Relaxed structures: amorphous Zr34B25Cu22Hf19

A learned potential made each cell by melting and quenching, and DFT then relaxed it at 0 K.

A cell of the glass, with its volume free (B24Cu22Hf19Zr34), relaxed in r2SCAN:
99
Lattice="11.7048 0 0 0 11.7048 0 0 0 11.7048" pbc="T T T"
Hf 11.554 3.699 0.095
Zr 2.721 3.942 0.166
B 11.453 8.182 0.839
Cu 9.398 8.443 0.838
Cu 4.785 2.588 0.937
B 7.109 5.7 1.049
B 8.633 6.487 0.99
Zr 3.977 8.809 1.277
Hf 9.4 1.743 1.592
Hf 11.257 10.551 1.637
Cu 6.927 3.172 1.815
Hf 1.169 1.653 1.905
B 10.097 3.944 1.894
B 2.938 6.772 1.928
Zr 4.953 5.373 1.981
Hf 10.861 6.117 2.045
B 1.877 10.875 2.175
Zr 3.918 0.54 2.331
Zr 7.074 7.913 2.287
B 8.838 10.608 2.287
B 3.407 3.139 2.371
Zr 6.806 0.539 2.731
Hf 1.348 8.399 2.722
Zr 8.099 4.996 3.185
Cu 5.589 9.966 3.21
Hf 2.273 4.934 3.305
B 7.88 10.115 3.606
Zr 9.922 8.854 3.667
Cu 3.197 10.165 3.732
B 7.962 2.501 3.778
Hf 11.035 3.456 3.933
B 5.948 6.099 4.046
Hf 4.085 7.639 3.977
Cu 2.569 2.23 4.074
Zr 9.468 0.392 4.213
Hf 5.418 3.35 4.255
Hf 0.989 11.431 4.484
B 4.749 1.116 4.607
Cu 0.305 5.96 4.601
B 4.389 5.482 4.737
B 3.302 0.294 4.847
B 7.037 10.915 4.804
Zr 6.85 8.399 5.067
B 10.735 10.475 5.442
Zr 9.351 6.436 5.455
Zr 0.253 8.361 5.692
Cu 0.595 1.966 5.787
Cu 2.644 9.33 5.83
Hf 6.95 1.286 5.901
Cu 1.768 4.051 5.871
Zr 8.661 3.62 5.956
B 4.078 4.434 6.09
Zr 5.011 10.767 6.078
Hf 6.109 5.931 6.425
Zr 2.701 6.488 6.383
Zr 8.623 10.047 6.429
Zr 3.443 2.075 6.564
B 7.942 7.437 7.036
Zr 10.178 1.06 7.117
Cu 4.402 8.329 7.175
Zr 11.39 5.141 7.338
Cu 11.573 10.407 7.357
B 5.161 0.901 7.775
Hf 5.902 3.275 7.857
Zr 10.154 7.993 8.022
Cu 1.631 8.765 7.984
Zr 2.427 11.272 7.975
B 8.341 2.599 8.137
B 9.924 3.358 8.192
Zr 6.704 8.763 8.449
Zr 0.678 2.697 8.623
Zr 8.317 5.319 8.59
Zr 3.083 4.704 8.742
Zr 7.293 0.396 8.775
Cu 5.263 6.368 8.902
Cu 1.094 6.802 8.992
Cu 9.709 10.725 8.978
Cu 4.823 10.91 9.139
Cu 0.157 0.154 9.309
B 7.496 3.008 9.609
B 10.575 4.22 9.622
Zr 4.087 1.814 9.781
B 0.537 4.935 9.784
Hf 3.717 8.581 9.771
Hf 9.668 1.877 10.102
Cu 8.806 8.734 10.113
Hf 0.196 9.336 10.374
Hf 5.763 4.379 10.706
Zr 10.395 6.554 10.669
Cu 1.587 1.683 10.822
Zr 6.744 7.325 11.109
Cu 4.049 6.371 11.194
Zr 6.782 1.493 11.396
Zr 2.53 11.037 11.425
Cu 11.35 0.548 11.567
Zr 8.685 4.328 11.632
Zr 8.724 10.897 11.555
Zr 1.487 6.77 11.661
Hf 5.759 10.382 11.656

A cell of the glass, with its volume free (B26Cu22Hf19Zr34), relaxed in r2SCAN:
101
Lattice="11.7148 0 0 0 11.7148 0 0 0 11.7148" pbc="T T T"
Zr 9.59 7.888 0.442
Hf 6.492 9.327 0.431
B 11.197 11.128 0.43
Cu 8.275 5.128 0.64
Zr 1.759 0.239 0.692
B 11.709 2.323 0.739
Cu 2.036 2.814 0.753
Cu 0.932 7.19 1.037
Hf 4.007 6.283 1.284
Zr 3.157 9.036 1.254
Cu 4.588 11.647 1.416
B 6.67 11.344 1.779
Zr 4.394 2.818 1.862
B 11.14 3.361 2.007
Cu 6.171 4.925 2.002
B 7.977 0.824 2.085
Zr 0.075 9.756 2.246
Zr 10.374 0.883 2.267
Hf 10.053 5.513 2.423
Zr 8.548 10.109 2.535
Zr 8.125 3.214 2.674
Zr 1.463 4.959 2.843
B 11.566 7.301 2.811
Zr 7.047 7.323 2.9
B 9.982 8.113 2.958
Cu 6.141 1.117 3.061
B 4.508 7.898 3.09
Cu 2.744 10.94 3.092
Hf 1.388 1.86 3.245
Zr 5.53 10.092 3.54
B 6.772 5.211 3.926
Zr 2.067 7.89 3.866
B 3.439 3.258 3.999
Hf 4.257 5.576 4.074
B 11.236 8.227 4.237
B 11.213 0.945 4.594
Zr 10.865 3.412 4.639
Zr 8.32 0.824 4.699
Cu 8.608 5.196 4.732
Cu 11.262 6.155 4.732
B 5.075 7.766 4.668
Zr 3.942 1.004 4.843
Zr 6.006 3.201 4.77
B 1.991 3.537 4.832
Hf 10.317 10.38 4.946
B 7.959 10.052 4.983
Hf 1.325 11.006 5.227
Hf 9.047 7.797 5.272
Cu 1.529 5.283 5.697
Cu 6.239 11.419 5.803
Cu 6.469 8.87 5.937
Zr 3.82 9.506 5.953
Zr 6.207 6.085 6.196
Cu 10.347 1.003 6.489
Zr 1.058 2.157 6.645
Zr 0.39 8.114 6.552
Hf 3.762 3.753 6.662
Zr 8.456 3.22 6.762
Cu 9.652 5.829 6.915
Cu 5.718 1.89 7.059
Zr 3.174 6.769 7.085
B 6.198 3.991 7.45
Zr 8.398 10.326 7.526
Zr 2.998 0.432 7.576
B 10.767 2.902 7.55
B 7.53 0.915 7.728
Cu 7.821 7.673 7.655
Zr 11.648 10.832 8.11
Zr 0.207 5.262 8.258
Zr 5.502 11.285 8.338
Hf 2.628 9.251 8.562
Hf 7.807 5.401 8.88
Cu 2.463 4.138 8.975
B 0.79 7.64 8.973
Zr 10.06 7.977 8.99
Zr 5.632 8.282 8.951
Zr 9.688 1.224 9.078
Cu 9.847 3.843 9.139
Hf 4.87 5.206 9.177
B 7.622 0.106 9.287
Hf 6.851 2.586 9.33
Zr 0.638 2.266 9.865
Cu 1.901 11.575 9.856
B 6.988 10.316 9.962
B 7.871 8.723 10.118
Zr 3.899 1.956 10.286
B 0.063 6.881 10.388
Hf 2.583 6.907 10.445
B 11.59 11.615 10.482
Cu 9.926 5.737 10.654
Hf 4.167 10.574 10.783
Hf 9.293 10.561 10.815
Zr 0.566 9.304 10.907
B 4.604 8.04 11.215
Cu 3.308 4.427 11.311
Hf 6.569 6.589 11.308
Hf 6.841 0.772 11.542
Cu 6.041 3.85 11.496
B 10.916 1.031 11.554
Hf 9.448 2.945 11.637
Zr 0.472 4.744 11.624

A cell of the glass, with its volume free (B24Cu22Hf19Zr34), relaxed in r2SCAN:
99
Lattice="11.7124 0 0 0 11.7124 0 0 0 11.7124" pbc="T T T"
B 10.134 6.239 0.035
Zr 5.245 4.242 0.06
Cu 0.703 5.837 0.142
Zr 3.744 11.36 0.192
Zr 8.823 1.428 0.391
Cu 6.77 8.21 0.371
Hf 0.616 1.221 0.461
Cu 6.483 11.414 0.533
Cu 3.212 2.322 1.082
Zr 8.261 4.76 1.072
Hf 2.949 6.099 1.079
Zr 11.412 8.125 1.108
Hf 8.48 9.991 1.197
B 10.325 11.428 1.232
Cu 8.878 7.411 1.771
Hf 5.678 1.765 1.88
Cu 0.484 10.862 1.862
Cu 10.897 5.631 2.018
Hf 5.374 9.617 2.235
Cu 10.239 3.396 2.269
Hf 1.228 3.671 2.25
B 6.213 4.077 2.256
Zr 6.142 6.58 2.296
Cu 4.005 4.182 2.582
B 3.946 7.554 2.598
Zr 2.411 9.323 2.642
Cu 7.862 2.779 2.979
Cu 7.469 11.707 3.019
Hf 2.347 0.688 3.085
Zr 10.119 1.116 3.201
B 0.357 8.334 3.431
B 4.135 6.07 3.491
Zr 10.345 10.003 3.464
Zr 1.771 6.49 3.763
Cu 4.139 2.29 4.128
Zr 10.249 7.061 4.222
Hf 7.569 9.082 4.226
Cu 11.622 4.536 4.329
Hf 4.939 11.466 4.454
Zr 5.835 4.572 4.551
Cu 0.715 2.21 4.705
Zr 4.759 8.065 4.777
B 2.823 10.517 4.8
Cu 0.597 11.269 4.838
B 8.538 11.289 4.782
Cu 7.593 6.514 5.07
Hf 9.201 3.991 5.163
Zr 7.221 1.716 5.433
Hf 2.561 4.056 5.544
Zr 1.279 8.789 5.766
Zr 2.602 0.821 6.19
Zr 10.348 1.271 6.171
B 11.572 3.568 6.157
Hf 9.804 9.93 6.352
Cu 4.831 2.616 6.474
B 5.191 0.504 6.684
Hf 7.032 10.771 6.798
Hf 0.556 5.867 6.877
Hf 3.657 6.746 7.122
Hf 4.125 9.932 7.139
Zr 9.367 7.185 7.235
B 8.489 2.643 7.284
Zr 7.165 4.662 7.258
Zr 6.5 7.914 7.446
B 3.057 2.899 7.526
B 11.479 8.548 7.677
Zr 0.22 11.039 7.841
Cu 6.542 1.701 8.076
Zr 0.903 2.556 8.098
B 2.417 4.5 8.104
Zr 10.146 4.211 8.192
B 8.498 9.547 8.393
B 10.177 9.08 8.647
Zr 8.883 0.498 8.716
Zr 4.015 0.77 8.876
Hf 4.695 3.876 8.858
B 0.861 4.841 9.015
B 8.465 5.832 9.009
B 4.459 8.378 9.073
Zr 1.96 9.03 9.126
B 4.096 10.038 9.614
Zr 11.366 6.918 9.689
Zr 2.892 6.285 9.803
Zr 6.44 10.16 9.804
Cu 10.94 1.451 9.907
Hf 7.786 3.527 9.927
Cu 1.53 0.068 9.956
Zr 6.187 6.405 9.976
Zr 8.759 7.961 10.413
B 9.282 5.468 10.47
Cu 6.152 1.508 10.635
Hf 2.207 3.669 10.684
Zr 10.681 10.449 10.737
B 2.694 1.453 10.898
B 4.217 2.211 10.897
Zr 10.864 3.828 11.23
B 1.688 7.759 11.307
Zr 4.154 8.441 11.544
Cu 1.529 9.824 11.64

A cell of the glass, with its volume free (B26Cu22Hf19Zr34), relaxed in r2SCAN:
101
Lattice="11.7586 0 0 0 11.7586 0 0 0 11.7586" pbc="T T T"
B 1.947 1.891 0.082
Cu 3.943 1.031 0.166
Hf 9.518 8.372 0.334
Zr 1.849 11.085 0.287
Hf 10.034 11.595 0.293
Zr 7.306 3.938 0.452
B 2.782 6.337 0.508
B 11.642 9.778 0.722
B 6.357 8.445 0.931
B 8.779 5.825 0.964
Hf 5.239 6.11 1.016
Cu 7.607 10.348 1.024
Cu 0.368 1.467 1.299
Zr 10.082 3.04 1.254
B 1.344 6.224 1.363
Zr 4.792 10.685 1.706
Cu 5.67 1.361 1.876
Hf 10.92 5.909 2.091
Zr 2.309 8.477 2.139
Cu 11.38 8.455 2.125
B 10.472 0.885 2.443
Zr 2.712 1.628 2.517
Cu 0.677 3.599 2.552
B 2.63 10.988 2.641
Hf 8.179 1.248 2.67
Zr 7.745 7.192 2.667
Cu 9.225 9.684 2.713
Hf 5.266 3.623 2.797
Zr 0.335 10.901 2.908
Zr 2.666 5.352 3.066
Zr 5.12 8.063 3.336
Zr 8.23 4.27 3.426
B 9.994 7.855 3.408
B 3.047 7.456 4.244
Zr 6.898 10.436 4.172
Hf 10.836 2.367 4.333
Zr 0.619 7.693 4.449
Cu 10.008 6.015 4.567
Cu 1.702 2.761 4.72
Cu 0.404 4.834 4.716
Zr 3.37 9.93 4.69
Zr 10.04 11.17 4.677
Cu 1.793 0.315 4.827
B 6.403 3.633 4.916
Zr 4.768 1.608 5.043
Zr 4.879 5.576 4.976
Cu 6.592 7.869 5.547
Zr 9.318 8.249 5.727
Zr 7.973 2.026 5.837
B 5.105 11.201 5.825
Hf 7.634 5.481 6.037
B 6.634 0.022 6.091
B 10.046 1.009 6.344
Cu 9.876 4.295 6.272
B 0.195 3.416 6.367
Hf 2.814 7.206 6.624
Cu 5.61 3.53 6.794
Zr 0.522 9.372 6.765
B 10.51 2.508 6.853
Zr 2.583 4.057 6.888
Zr 0.553 0.979 7.042
Hf 11.645 6.219 6.987
Zr 8.717 10.826 7.075
Hf 5.747 9.573 7.293
Hf 3.298 11.51 7.257
B 3.954 2.131 7.356
Zr 5.522 6.169 7.908
Cu 7.732 8.009 8.035
Cu 9.215 6.003 8.108
Zr 6.037 1.086 8.174
B 1.663 5.661 8.419
Cu 3.497 8.71 8.616
Hf 9.397 1.332 8.707
Zr 11.629 3.743 8.727
B 1.353 7.45 8.74
Cu 4.532 3.652 8.949
Zr 7.693 3.953 8.88
Zr 10.411 8.277 9.098
B 2.319 4.238 9.305
Zr 1.468 10.132 9.339
Cu 10.721 11.015 9.33
Zr 2.603 1.81 9.483
B 0.384 6.18 9.506
Cu 5.678 8.463 9.644
Hf 7.839 10.251 9.915
Hf 3.396 6.2 9.956
Hf 4.633 11.039 10.122
B 4.945 1.734 10.26
B 6.008 3.041 10.342
B 5.788 4.834 10.382
Cu 0.049 1.43 10.482
Cu 9.616 2.906 10.578
Zr 7.331 6.77 10.676
Zr 10.137 5.59 10.782
B 11.237 9.72 10.882
Hf 7.023 1.052 11.28
Hf 0.764 7.656 11.345
B 6.065 9.665 11.49
Zr 1.12 4.271 11.602
Hf 3.941 8.567 11.589
Zr 4.028 3.613 11.72

A cell of the glass, with its volume free (B24Cu22Hf19Zr34), relaxed in r2SCAN:
99
Lattice="11.71 0 0 0 11.71 0 0 0 11.71" pbc="T T T"
Cu 6.654 8.111 0.026
Cu 3.91 2.41 0.279
Cu 5.807 0.751 0.365
Zr 11.231 3.78 0.447
Cu 8.239 4.109 0.462
Hf 10.97 0.797 0.559
Cu 1.683 1.677 0.738
Cu 2.291 4.109 0.656
Zr 11.469 9.499 0.749
Cu 5.859 10.127 0.815
Hf 3.213 10.925 0.995
Cu 2.152 8.451 1.444
B 4.44 4.104 1.475
Zr 6.236 5.8 1.496
Zr 8.385 11.079 1.484
Zr 8.394 8.083 1.984
Hf 6.388 2.692 2.126
B 1.119 5.042 2.118
Cu 3.925 1.289 2.312
B 0.21 2.35 2.342
Zr 3.187 6.142 2.277
Zr 11.485 6.987 2.507
B 10.507 11.206 2.464
Zr 9.511 2 2.771
Hf 8.93 5.178 2.848
Hf 5.141 8.454 2.77
Hf 0.989 0.229 3.047
Hf 2.489 3.193 3.138
B 4.879 4.484 3.125
Cu 11.315 4.123 3.214
Hf 5.739 11.492 3.167
Cu 10.255 9.403 3.489
B 6.892 6.934 3.691
B 5.257 6.182 3.78
Hf 2.205 9.38 3.821
Cu 4.995 2.549 4.355
B 10.668 5.739 4.489
Zr 7.444 9.695 4.566
Cu 3.311 7.266 4.726
Zr 1.276 5.4 4.808
Hf 6.815 4.639 4.936
Zr 3.471 0.489 4.98
Hf 10.304 11.564 4.993
Zr 7.58 1.489 5.057
Zr 0.21 2.18 5.084
Zr 8.914 7.184 5.173
Cu 4.584 9.716 5.18
Hf 4.092 4.776 5.465
Zr 11.706 8.367 5.711
B 9.459 9.552 5.821
Zr 9.664 3.988 5.883
B 11.051 6.051 6.122
Zr 5.57 7.359 6.061
B 8.469 10.938 6.345
Cu 2.617 8.771 6.463
Zr 2.311 2.882 6.579
Zr 1.519 11.39 6.911
Hf 6.066 11.486 6.952
B 7.68 3.541 7.241
Cu 7.867 5.8 7.213
Zr 5.38 2.569 7.306
Cu 0.086 4.429 7.344
B 3.586 0.777 7.429
Zr 2.202 6.193 7.522
Hf 7.864 8.853 7.536
Zr 8.651 1.23 7.858
Zr 10.573 10.381 7.895
Zr 10.558 6.915 8.347
Zr 4.292 9.755 8.294
B 2.243 1.412 8.47
Zr 5.365 5.33 8.54
Zr 11.623 2.114 8.665
B 4.041 7.409 8.711
B 7.211 2.89 8.832
B 8.164 6.778 8.972
B 6.536 1.365 9.143
Zr 1.557 8.58 9.15
Hf 8.95 4.351 9.228
Cu 6.161 7.854 9.224
Zr 2.622 3.669 9.669
Cu 11.664 4.782 9.704
B 3.19 6.247 9.667
Zr 4.151 0.793 9.787
B 11.093 9.392 9.925
Hf 6.918 10.844 9.907
Zr 1.088 11.391 10.129
Cu 9.822 11.228 10.323
Zr 8.854 8.655 10.396
B 3.156 10.204 10.441
Cu 7.126 5.993 10.64
B 11.208 7.867 10.576
Hf 5.891 3.4 10.769
B 4.773 10.421 10.779
Zr 8.36 1.746 10.973
Zr 4.092 8.059 11.132
B 2.003 9.392 11.344
Cu 4.118 5.352 11.359
Hf 1.26 6.406 11.356
Hf 9.764 6.312 11.673

A cell of the glass, with its volume free (B26Cu22Hf19Zr34), relaxed in r2SCAN:
101
Lattice="11.717 0 0 0 11.717 0 0 0 11.717" pbc="T T T"
Zr 6.724 2.516 0.236
Zr 9.179 4.387 0.315
Zr 9.94 1.242 0.535
B 11.564 3.337 0.844
Zr 2.533 10.716 0.822
Zr 7.003 8.599 0.974
Hf 1.27 7.932 1.087
Cu 7.28 11.641 1.057
Cu 3.378 6.457 1.279
B 5.086 10.257 1.342
B 8.528 6.536 1.357
Cu 4.277 3.598 1.563
Zr 6.149 5.675 1.573
Cu 9.613 8.515 1.568
Hf 1.645 1.691 1.691
Hf 1.702 4.584 1.979
Hf 4.781 0.921 2.058
Cu 9.155 10.76 2.193
Hf 10.725 6.104 2.431
B 8.454 5.181 2.622
Hf 11.701 11.165 2.669
Zr 3.945 8.669 2.774
Cu 8.078 1.273 2.868
Zr 10.415 3.053 2.984
Cu 11.416 8.609 3.038
B 1.696 9.347 3.289
Zr 6.654 3.372 3.357
Cu 3.931 5.529 3.374
Zr 6.563 10.517 3.502
B 1.107 3.024 3.591
Cu 6.448 7.952 3.608
B 0.618 1.429 3.86
B 0.378 4.524 4.01
Zr 2.673 11.501 4.039
Hf 3.5 2.884 4.151
Hf 1.467 6.888 4.19
Zr 8.998 8.893 4.265
B 10.893 7.41 4.696
Hf 9.806 0.482 4.78
B 5.103 4.77 4.804
Hf 7.279 5.92 4.792
B 2.523 9.063 4.855
B 0.482 0.28 5.108
Cu 8.341 2.608 5.161
Zr 5.889 0.632 5.285
Zr 10.07 5.037 5.303
Zr 4.529 7.267 5.411
Zr 0.108 9.731 5.412
B 7.97 10.855 5.494
Cu 4.39 9.945 5.659
Zr 0.502 2.666 5.892
Zr 2.866 4.88 6.303
B 9.354 10.294 6.385
Zr 5.854 3.443 6.567
Zr 7.055 8.992 6.595
B 9.863 2.372 6.671
Cu 3.153 2.138 6.789
Zr 10.082 7.698 6.907
Zr 2.005 7.813 7.009
Zr 2.294 11.134 7.057
Cu 0.255 5.446 7.229
Cu 8.354 3.77 7.293
B 10.617 3.763 7.422
Cu 7.597 6.143 7.392
Zr 11.082 0.327 7.53
Zr 8.11 0.609 7.458
B 1.407 1.414 7.915
Hf 4.942 0.65 8.169
Zr 4.948 6.376 8.192
Hf 4.457 9.308 8.329
Cu 4.193 3.439 8.715
B 11.611 6.95 8.787
B 2.777 1.466 8.861
Hf 9.734 5.506 8.855
Cu 1.915 6.055 8.932
Hf 9.761 9.793 8.896
Zr 1.198 3.485 8.955
Cu 6.888 10.46 9.009
Cu 6.631 2.22 9.248
Zr 9.659 2.546 9.363
B 3.208 7.553 9.393
Zr 7.333 7.958 9.542
Zr 1.226 8.945 9.696
Cu 3.11 11.194 9.834
B 10.089 0.223 9.905
Hf 6.844 4.776 9.856
Cu 8.021 0.495 10.332
Hf 0.771 0.883 10.294
Zr 3.812 5.18 10.797
B 2.329 7.054 10.81
B 11.326 3.065 10.905
Hf 3.573 2.111 11.05
Hf 9.937 7.451 11.007
Hf 5.508 11.324 11.028
Zr 0.379 5.496 11.08
B 6.013 6.691 11.108
Zr 4.305 8.448 11.275
Cu 8.553 10.098 11.255
B 1.267 3.141 11.462
B 7.685 6.451 11.541
Zr 11.16 10.221 11.679
